Relaxed crystal structures

Zr2Sn2C (P63/mmc), relaxed in r2SCAN:
{"group": "P6_3/mmc", "cell": {"a": 3.366, "c": 20.194}, "sites": [["Zr", "4f", "1/3", "2/3", 0.0632], ["Sn", "4f", "1/3", "2/3", 0.6796], ["C", "2a", 0, 0, 0]]}

Zr3Sn2C2 (P-3m1), relaxed in r2SCAN:
{"group": "P-3m1", "cell": {"a": 3.378, "c": 12.68}, "sites": [["Zr", "1a", 0, 0, 0], ["C", "2d", "1/3", "2/3", 0.1103], ["Zr", "2d", "2/3", "1/3", 0.2037], ["Sn", "2c", 0, 0, 0.3886]]}

Ti3Sn2C2 (P-3m1), relaxed in PBE:
{"group": "P-3m1", "cell": {"a": 3.163, "c": 12.319}, "sites": [["Ti", "1a", 0, 0, 0], ["C", "2d", "1/3", "2/3", 0.1038], ["Ti", "2d", "2/3", "1/3", 0.1891], ["Sn", "2c", 0, 0, 0.3786]]}

Ta2Sn2C (R-3m), relaxed in PBE:
{"group": "R-3m", "cell": {"a": 3.19, "c": 32.831}, "sites": [["C", "3a", 0, 0, 0], ["Ta", "6c", 0, 0, 0.2971], ["Sn", "6c", 0, 0, 0.4461]]}

Ti5Sn2C4 (R-3m), relaxed in r2SCAN:
{"group": "R-3m", "cell": {"a": 3.123, "c": 51.679}, "sites": [["Ti", "3a", 0, 0, 0], ["C", "6c", 0, 0, 0.3092], ["Ti", "6c", 0, 0, 0.38], ["C", "6c", 0, 0, 0.0728], ["Ti", "6c", 0, 0, 0.2403], ["Sn", "6c", 0, 0, 0.4713]]}

Ti4Sn3C2 (P-6m2), relaxed in r2SCAN:
{"group": "P-6m2", "cell": {"a": 3.173, "c": 16.598}, "sites": [["Sn", "1a", 0, 0, 0], ["Ti", "2h", "1/3", "2/3", 0.1393], ["C", "2i", "2/3", "1/3", 0.2065], ["Ti", "2g", 0, 0, 0.2743], ["Sn", "2h", "1/3", "2/3", 0.4118]]}

Ti5Sn3C3 (R3m), relaxed in r2SCAN:
{"group": "R3m", "cell": {"a": 3.155, "c": 57.307}, "sites": [["Sn", "3a", 0, 0, 0], ["Ti", "3a", 0, 0, 0.7073], ["C", "3a", 0, 0, 0.3935], ["Ti", "3a", 0, 0, 0.0799], ["Sn", "3a", 0, 0, 0.7866], ["Sn", "3a", 0, 0, 0.8379], ["Ti", "3a", 0, 0, 0.2116], ["C", "3a", 0, 0, 0.5632], ["Ti", "3a", 0, 0, 0.9188], ["C", "3a", 0, 0, 0.2744], ["Ti", "3a", 0, 0, 0.626]]}

Ti5Sn3C3 (P3m1), relaxed in r2SCAN:
{"group": "P3m1", "cell": {"a": 3.143, "c": 19.719}, "sites": [["Sn", "1a", 0, 0, 0], ["Ti", "1c", "2/3", "1/3", 0.1185], ["C", "1b", "1/3", "2/3", 0.1753], ["Ti", "1a", 0, 0, 0.2316], ["Sn", "1c", "2/3", "1/3", 0.3562], ["Sn", "1a", 0, 0, 0.5214], ["Ti", "1b", "1/3", "2/3", 0.6456], ["C", "1c", "2/3", "1/3", 0.6985], ["Ti", "1a", 0, 0, 0.7636], ["C", "1b", "1/3", "2/3", 0.8284], ["Ti", "1c", "2/3", "1/3", 0.8815]]}
